Relaxed structures from a DFT study of Si(CH3)3(N(C(CH3)(NCH(CH3)2))(CH(CH3)2)) adsorbed on Co(0001)

They can include metastable forms and reference structures, such as a clean host or a free molecule. Learned potentials proposed many of the starting structures, and made any amorphous part.

A slab (C11Co100H26N2Si, net moment 165.5 μB), relaxed in rev-vdW-DF2 with the first 50 atoms held:
140
Lattice="12.3913 0 0 -6.1956 10.7311 0 0 0 25" pbc="T T F"
Co 0 1.431 6
Co 2.478 1.431 6
Co 4.956 1.431 6
Co 7.435 1.431 6
Co 9.913 1.431 6
Co -1.239 3.577 6
Co 1.239 3.577 6
Co 3.717 3.577 6
Co 6.196 3.577 6
Co 8.674 3.577 6
Co -2.478 5.723 6
Co 0 5.723 6
Co 2.478 5.723 6
Co 4.957 5.723 6
Co 7.435 5.723 6
Co -3.717 7.87 6
Co -1.239 7.87 6
Co 1.239 7.87 6
Co 3.717 7.87 6
Co 6.196 7.87 6
Co -4.957 10.016 6
Co -2.478 10.016 6
Co 0 10.016 6
Co 2.478 10.016 6
Co 4.957 10.016 6
Co 1.239 0.715 8.001
Co 3.717 0.715 8.001
Co 6.196 0.715 8.001
Co 8.674 0.715 8.001
Co 11.152 0.715 8.001
Co 0 2.862 8.001
Co 2.478 2.862 8.001
Co 4.957 2.862 8.001
Co 7.435 2.862 8.001
Co 9.913 2.862 8.001
Co -1.239 5.008 8.001
Co 1.239 5.008 8.001
Co 3.717 5.008 8.001
Co 6.196 5.008 8.001
Co 8.674 5.008 8.001
Co -2.478 7.154 8.001
Co 0 7.154 8.001
Co 2.478 7.154 8.001
Co 4.957 7.154 8.001
Co 7.435 7.154 8.001
Co -3.717 9.3 8.001
Co -1.239 9.3 8.001
Co 1.239 9.3 8.001
Co 3.717 9.3 8.001
Co 6.196 9.3 8.001
Co 4.954 1.432 10.042
Co 7.433 1.431 10.045
Co 9.911 1.433 10.047
Co -1.242 3.578 10.047
Co 1.236 3.58 10.045
Co 3.714 3.579 10.042
Co 6.195 3.579 10.042
Co 8.673 3.579 10.047
Co -2.48 5.724 10.047
Co -0.003 5.725 10.048
Co 2.476 5.725 10.048
Co 4.954 5.725 10.046
Co 7.433 5.723 10.046
Co -3.72 7.87 10.042
Co 1.237 7.87 10.048
Co 3.715 7.87 10.047
Co 6.193 7.871 10.045
Co -2.477 10.014 10.048
Co 2.475 10.017 10.046
Co 4.953 10.017 10.045
Co 0.002 1.43 10.055
Co 2.471 1.43 10.051
Co -1.241 7.873 10.053
Co -4.96 10.023 10.053
Co -0.004 10.015 10.053
Co 1.236 0.719 12.022
Co 3.719 0.722 11.973
Co 6.198 0.722 11.984
Co 8.671 0.718 11.987
Co 11.14 0.718 11.983
Co -0.008 2.873 11.982
Co 2.478 2.874 11.978
Co 4.954 2.867 11.976
Co 7.435 2.867 11.982
Co 9.909 2.864 11.991
Co -1.243 5.01 11.991
Co 1.235 5.011 11.991
Co 3.713 5.013 11.987
Co 6.194 5.009 11.985
Co 8.67 5.007 11.989
Co -2.482 7.146 11.983
Co 0 7.152 11.99
Co 2.475 7.156 11.992
Co 4.951 7.154 11.989
Co 7.427 7.151 11.982
Co -3.723 9.292 11.973
Co -1.239 9.302 12.012
Co 1.242 9.3 11.988
Co 3.712 9.301 11.989
Co 6.184 9.294 11.981
H 1.852 0.795 14.128
H -1.373 9.419 14.303
H 6.098 0.345 14.492
H -3.715 8.608 14.609
H 0.195 1.162 14.748
H 6.071 2.089 14.846
H 5.416 3.994 14.835
H 3.691 4.422 14.829
H -2.536 7.29 14.851
C 1.173 0.726 15.01
H -5.147 10.393 15.246
C 5.889 1.097 15.274
C -2.902 8.245 15.261
H 1.314 3.92 15.431
C -1.776 9.274 15.354
C 4.576 4.307 15.475
C 4.476 0.924 15.773
H -0.295 7.754 15.82
N -2.334 10.516 15.844
H 4.829 5.297 15.888
H 6.621 0.926 16.078
N 3.722 2.025 16.14
C -0.634 8.724 16.216
H 0.232 9.398 16.246
H -3.328 8.06 16.26
Si 1.974 1.703 16.411
H 0.032 3.214 16.43
C 1.12 3.386 16.377
C 4.297 3.312 16.606
H 6.427 2.938 17.029
H 3.494 3.761 17.21
H 1.381 4.057 17.209
H -0.99 8.574 17.248
C 5.49 3.162 17.556
C 1.678 0.911 18.085
H 5.641 4.106 18.098
H -4.048 10.651 18.133
H 0.599 0.799 18.275
H 5.306 2.368 18.296
H 2.095 1.534 18.893

A slab (C11Co100H26N2Si, net moment 165.5 μB), relaxed in rev-vdW-DF2 with the first 50 atoms held:
140
Lattice="12.3913 0 0 -6.1956 10.7311 0 0 0 25" pbc="T T F"
Co 0 1.431 6
Co 2.478 1.431 6
Co 4.956 1.431 6
Co 7.435 1.431 6
Co 9.913 1.431 6
Co -1.239 3.577 6
Co 1.239 3.577 6
Co 3.717 3.577 6
Co 6.196 3.577 6
Co 8.674 3.577 6
Co -2.478 5.723 6
Co 0 5.723 6
Co 2.478 5.723 6
Co 4.957 5.723 6
Co 7.435 5.723 6
Co -3.717 7.87 6
Co -1.239 7.87 6
Co 1.239 7.87 6
Co 3.717 7.87 6
Co 6.196 7.87 6
Co -4.957 10.016 6
Co -2.478 10.016 6
Co 0 10.016 6
Co 2.478 10.016 6
Co 4.957 10.016 6
Co 1.239 0.715 8.001
Co 3.717 0.715 8.001
Co 6.196 0.715 8.001
Co 8.674 0.715 8.001
Co 11.152 0.715 8.001
Co 0 2.862 8.001
Co 2.478 2.862 8.001
Co 4.957 2.862 8.001
Co 7.435 2.862 8.001
Co 9.913 2.862 8.001
Co -1.239 5.008 8.001
Co 1.239 5.008 8.001
Co 3.717 5.008 8.001
Co 6.196 5.008 8.001
Co 8.674 5.008 8.001
Co -2.478 7.154 8.001
Co 0 7.154 8.001
Co 2.478 7.154 8.001
Co 4.957 7.154 8.001
Co 7.435 7.154 8.001
Co -3.717 9.3 8.001
Co -1.239 9.3 8.001
Co 1.239 9.3 8.001
Co 3.717 9.3 8.001
Co 6.196 9.3 8.001
Co -0.002 1.432 10.048
Co 2.476 1.433 10.05
Co 4.952 1.432 10.047
Co 7.434 1.433 10.043
Co 9.912 1.431 10.046
Co -1.24 3.577 10.047
Co 1.237 3.578 10.05
Co 3.714 3.579 10.047
Co 6.193 3.579 10.044
Co 8.673 3.578 10.046
Co -2.48 5.723 10.044
Co -0.001 5.724 10.045
Co 2.475 5.724 10.046
Co 4.954 5.724 10.047
Co 7.433 5.724 10.045
Co -3.719 7.872 10.046
Co -1.242 7.87 10.042
Co 3.716 7.87 10.045
Co 6.193 7.871 10.045
Co -4.959 10.017 10.048
Co -2.482 10.02 10.049
Co 4.954 10.018 10.046
Co 1.237 7.877 10.055
Co 0.003 10.015 10.054
Co 2.471 10.014 10.056
Co 1.233 0.72 11.987
Co 3.712 0.723 11.998
Co 6.192 0.728 11.976
Co 8.678 0.726 11.981
Co 11.151 0.718 11.99
Co -0.003 2.863 11.992
Co 2.473 2.866 11.992
Co 4.952 2.873 11.983
Co 7.435 2.868 11.982
Co 9.913 2.865 11.989
Co -1.242 5.004 11.986
Co 1.236 5.008 11.992
Co 3.715 5.01 11.991
Co 6.193 5.012 11.988
Co 8.67 5.009 11.985
Co -0.009 7.144 11.979
Co 2.481 7.146 11.98
Co -2.48 7.151 11.981
Co 4.955 7.155 11.989
Co 7.428 7.154 11.983
Co -3.725 9.3 11.989
Co -1.25 9.301 11.975
Co 1.235 9.301 12.029
Co 3.724 9.302 11.983
Co 6.192 9.302 11.987
H 0.562 9.285 14.093
H -3.514 8.625 14.427
H 3.914 0.942 14.566
H 6.348 1.469 14.593
H -2.442 6.131 14.583
H 2.196 8.745 14.662
H 5.373 2.894 15.037
C 1.261 9.246 14.963
H -3.752 10.305 14.967
H 0.733 6.017 15.235
C -3.431 9.309 15.291
H 1.477 10.282 15.255
C 5.671 1.883 15.36
H 8.462 6.696 15.39
C 4.45 0.985 15.552
C -2.96 6.205 15.555
C -2.013 9.332 15.805
H 9.227 5.18 15.902
N -1.291 10.396 15.949
H 2.178 6.557 16.11
N -1.367 8.13 16.078
H -4.144 8.955 16.05
C 1.078 6.501 16.165
H 6.238 1.964 16.302
H 3.19 2.606 16.283
Si 0.405 8.258 16.325
C 3.5 1.596 16.59
C -2.076 6.926 16.579
H 2.598 0.984 16.729
H -1.268 6.219 16.812
H 0.832 5.839 17.008
H 4.014 1.668 17.562
H -3.669 7.869 17.767
C -2.813 7.191 17.899
C 0.852 8.916 18.025
H 1.946 8.937 18.151
H 0.464 9.934 18.16
H -3.2 6.247 18.311
H -2.137 7.641 18.64
H 0.44 8.274 18.82

A slab (C11Co100H26N2Si, net moment 165.5 μB), relaxed in rev-vdW-DF2 with the first 50 atoms held:
140
Lattice="12.3913 0 0 -6.1956 10.7311 0 0 0 25" pbc="T T F"
Co 0 1.431 6
Co 2.478 1.431 6
Co 4.956 1.431 6
Co 7.435 1.431 6
Co 9.913 1.431 6
Co -1.239 3.577 6
Co 1.239 3.577 6
Co 3.717 3.577 6
Co 6.196 3.577 6
Co 8.674 3.577 6
Co -2.478 5.723 6
Co 0 5.723 6
Co 2.478 5.723 6
Co 4.957 5.723 6
Co 7.435 5.723 6
Co -3.717 7.87 6
Co -1.239 7.87 6
Co 1.239 7.87 6
Co 3.717 7.87 6
Co 6.196 7.87 6
Co -4.957 10.016 6
Co -2.478 10.016 6
Co 0 10.016 6
Co 2.478 10.016 6
Co 4.957 10.016 6
Co 1.239 0.715 8.001
Co 3.717 0.715 8.001
Co 6.196 0.715 8.001
Co 8.674 0.715 8.001
Co 11.152 0.715 8.001
Co 0 2.862 8.001
Co 2.478 2.862 8.001
Co 4.957 2.862 8.001
Co 7.435 2.862 8.001
Co 9.913 2.862 8.001
Co -1.239 5.008 8.001
Co 1.239 5.008 8.001
Co 3.717 5.008 8.001
Co 6.196 5.008 8.001
Co 8.674 5.008 8.001
Co -2.478 7.154 8.001
Co 0 7.154 8.001
Co 2.478 7.154 8.001
Co 4.957 7.154 8.001
Co 7.435 7.154 8.001
Co -3.717 9.3 8.001
Co -1.239 9.3 8.001
Co 1.239 9.3 8.001
Co 3.717 9.3 8.001
Co 6.196 9.3 8.001
Co -0.002 1.432 10.048
Co 2.475 1.433 10.049
Co 4.954 1.432 10.047
Co 7.433 1.433 10.045
Co 9.911 1.431 10.047
Co -1.241 3.577 10.047
Co 3.715 3.577 10.048
Co 6.193 3.578 10.047
Co 8.671 3.577 10.045
Co -2.48 5.724 10.043
Co 4.954 5.724 10.045
Co 7.432 5.725 10.045
Co -3.721 7.872 10.043
Co -1.242 7.871 10.04
Co 3.716 7.871 10.042
Co 6.194 7.872 10.046
Co -4.959 10.019 10.048
Co -2.481 10.019 10.046
Co 4.955 10.018 10.047
Co 1.237 3.581 10.053
Co 0.001 5.722 10.05
Co 2.472 5.722 10.05
Co 1.238 7.876 10.052
Co 0.002 10.015 10.054
Co 2.472 10.015 10.054
Co 1.236 0.718 11.992
Co 3.713 0.718 11.991
Co 6.187 0.727 11.982
Co 8.674 0.725 11.984
Co 11.15 0.718 11.991
Co -0.005 2.857 11.988
Co 2.476 2.858 11.989
Co 4.954 2.863 11.991
Co 7.432 2.865 11.99
Co 9.908 2.862 11.987
Co -1.25 5.007 11.984
Co 1.234 5.007 12.012
Co 3.722 5.005 11.983
Co 6.195 5.009 11.989
Co 8.666 5.008 11.983
Co -2.485 7.157 11.975
Co -0.01 7.155 11.973
Co 2.484 7.155 11.974
Co 4.96 7.158 11.981
Co 7.431 7.155 11.985
Co -3.724 9.305 11.987
Co -1.254 9.305 11.979
Co 1.235 9.303 12.021
Co 3.725 9.305 11.982
Co 6.194 9.304 11.989
H 0.838 8.816 14.142
H 1.178 5.189 14.286
H -0.896 4.903 14.481
H 3.046 6.815 14.605
H 3.603 5.134 14.834
H -2.394 5.792 14.842
H -3.722 7.303 14.839
H -3.229 9.011 14.835
H 1.335 10.433 14.774
C 1.228 9.366 15.03
C 2.957 5.925 15.25
C -1.443 5.454 15.267
C 1.505 5.459 15.341
H 2.214 8.946 15.268
H 4.579 0.096 15.462
C -3.573 8.186 15.48
H 2.086 3.413 15.788
C -0.589 6.591 15.77
N 0.706 6.557 15.838
H -4.556 8.463 15.894
H -1.657 4.73 16.067
N -1.168 7.791 16.146
H 0.398 3.77 16.217
C 1.414 4.186 16.191
H 3.33 6.195 16.251
Si -0.02 9.145 16.426
C -1.056 10.723 16.406
H 5.83 0.849 16.464
C -2.571 7.929 16.611
H -3.307 5.893 17.025
H 4.43 0.093 17.24
H 1.721 4.411 17.224
H -2.562 8.847 17.219
C -3.035 6.815 17.556
H -3.929 7.152 18.1
H 1.439 8.095 18.143
C 0.811 8.994 18.102
H -2.255 6.578 18.295
H 1.443 9.874 18.3
H 0.062 8.934 18.907

A slab (C11Co100H26N2Si, net moment 165.5 μB), relaxed in rev-vdW-DF2 with the first 50 atoms held:
140
Lattice="12.3913 0 0 -6.1956 10.7311 0 0 0 25" pbc="T T F"
Co 0 1.431 6
Co 2.478 1.431 6
Co 4.956 1.431 6
Co 7.435 1.431 6
Co 9.913 1.431 6
Co -1.239 3.577 6
Co 1.239 3.577 6
Co 3.717 3.577 6
Co 6.196 3.577 6
Co 8.674 3.577 6
Co -2.478 5.723 6
Co 0 5.723 6
Co 2.478 5.723 6
Co 4.957 5.723 6
Co 7.435 5.723 6
Co -3.717 7.87 6
Co -1.239 7.87 6
Co 1.239 7.87 6
Co 3.717 7.87 6
Co 6.196 7.87 6
Co -4.957 10.016 6
Co -2.478 10.016 6
Co 0 10.016 6
Co 2.478 10.016 6
Co 4.957 10.016 6
Co 1.239 0.715 8.001
Co 3.717 0.715 8.001
Co 6.196 0.715 8.001
Co 8.674 0.715 8.001
Co 11.152 0.715 8.001
Co 0 2.862 8.001
Co 2.478 2.862 8.001
Co 4.957 2.862 8.001
Co 7.435 2.862 8.001
Co 9.913 2.862 8.001
Co -1.239 5.008 8.001
Co 1.239 5.008 8.001
Co 3.717 5.008 8.001
Co 6.196 5.008 8.001
Co 8.674 5.008 8.001
Co -2.478 7.154 8.001
Co 0 7.154 8.001
Co 2.478 7.154 8.001
Co 4.957 7.154 8.001
Co 7.435 7.154 8.001
Co -3.717 9.3 8.001
Co -1.239 9.3 8.001
Co 1.239 9.3 8.001
Co 3.717 9.3 8.001
Co 6.196 9.3 8.001
Co -0.005 1.432 10.043
Co 4.956 1.432 10.045
Co 7.433 1.433 10.046
Co 9.911 1.433 10.045
Co -1.241 3.58 10.046
Co 6.192 3.579 10.044
Co 8.672 3.579 10.045
Co -2.481 5.725 10.048
Co -0.003 5.724 10.047
Co 2.476 5.726 10.045
Co 4.954 5.724 10.046
Co 7.433 5.725 10.046
Co -3.72 7.87 10.048
Co -1.241 7.871 10.049
Co 1.236 7.87 10.047
Co 3.715 7.871 10.047
Co 6.193 7.87 10.046
Co -4.959 10.015 10.043
Co -2.481 10.015 10.046
Co -0.004 10.015 10.048
Co 2.476 10.016 10.045
Co 4.953 10.016 10.046
Co 2.475 1.438 10.052
Co 1.243 3.575 10.055
Co 3.708 3.575 10.058
Co 1.225 0.707 11.972
Co 3.722 0.708 11.973
Co 6.198 0.715 11.985
Co 8.674 0.716 11.983
Co 11.145 0.716 11.987
Co -0.017 2.865 11.98
Co 2.472 2.859 12.032
Co 4.964 2.867 11.983
Co 7.436 2.868 11.984
Co 9.908 2.864 11.987
Co -1.244 5.012 11.99
Co 1.23 5.019 11.98
Co 3.718 5.021 11.983
Co 6.192 5.013 11.984
Co 8.673 5.013 11.986
Co -2.482 7.154 11.99
Co -0.004 7.157 11.992
Co 2.475 7.157 11.991
Co 4.953 7.158 11.991
Co 7.43 7.153 11.987
Co -3.725 9.3 11.987
Co -1.242 9.297 11.993
Co 1.238 9.298 11.986
Co 3.712 9.302 11.991
Co 6.185 9.298 11.985
H 2.942 2.407 14.031
H 6.798 1.038 14.442
H 7.015 3.72 14.487
H 1.676 3.595 14.578
H -4.209 10.217 14.562
H -1.814 9.602 14.73
C 2.294 2.734 14.883
H 1.646 1.887 15.141
H 0.074 10.203 15.103
H 4.187 5.384 15.163
H -4.022 8.556 15.181
C 6.422 0.529 15.349
H 8.07 2.601 15.395
C -3.843 9.618 15.414
C 7.426 3.486 15.486
C -2.36 9.883 15.665
C 5.142 1.174 15.816
H 8.066 4.331 15.784
N 4.013 0.563 15.97
N 5.112 2.55 16.029
H 2.652 5.551 16.035
H 7.219 0.591 16.103
C 3.661 5.109 16.094
Si 3.474 3.239 16.267
H -4.439 9.894 16.299
C 6.29 3.32 16.502
H -2.012 7.939 16.586
H 5.898 4.334 16.664
C -1.847 9.003 16.811
H 4.176 5.596 16.936
H -0.773 9.156 16.991
H -2.385 9.252 17.74
H 7.233 1.818 17.802
C 6.799 2.826 17.863
C 2.75 2.873 17.96
H 2.631 1.791 18.108
H 1.763 3.352 18.061
H 7.58 3.501 18.242
H 5.981 2.797 18.598
H 3.393 3.27 18.76
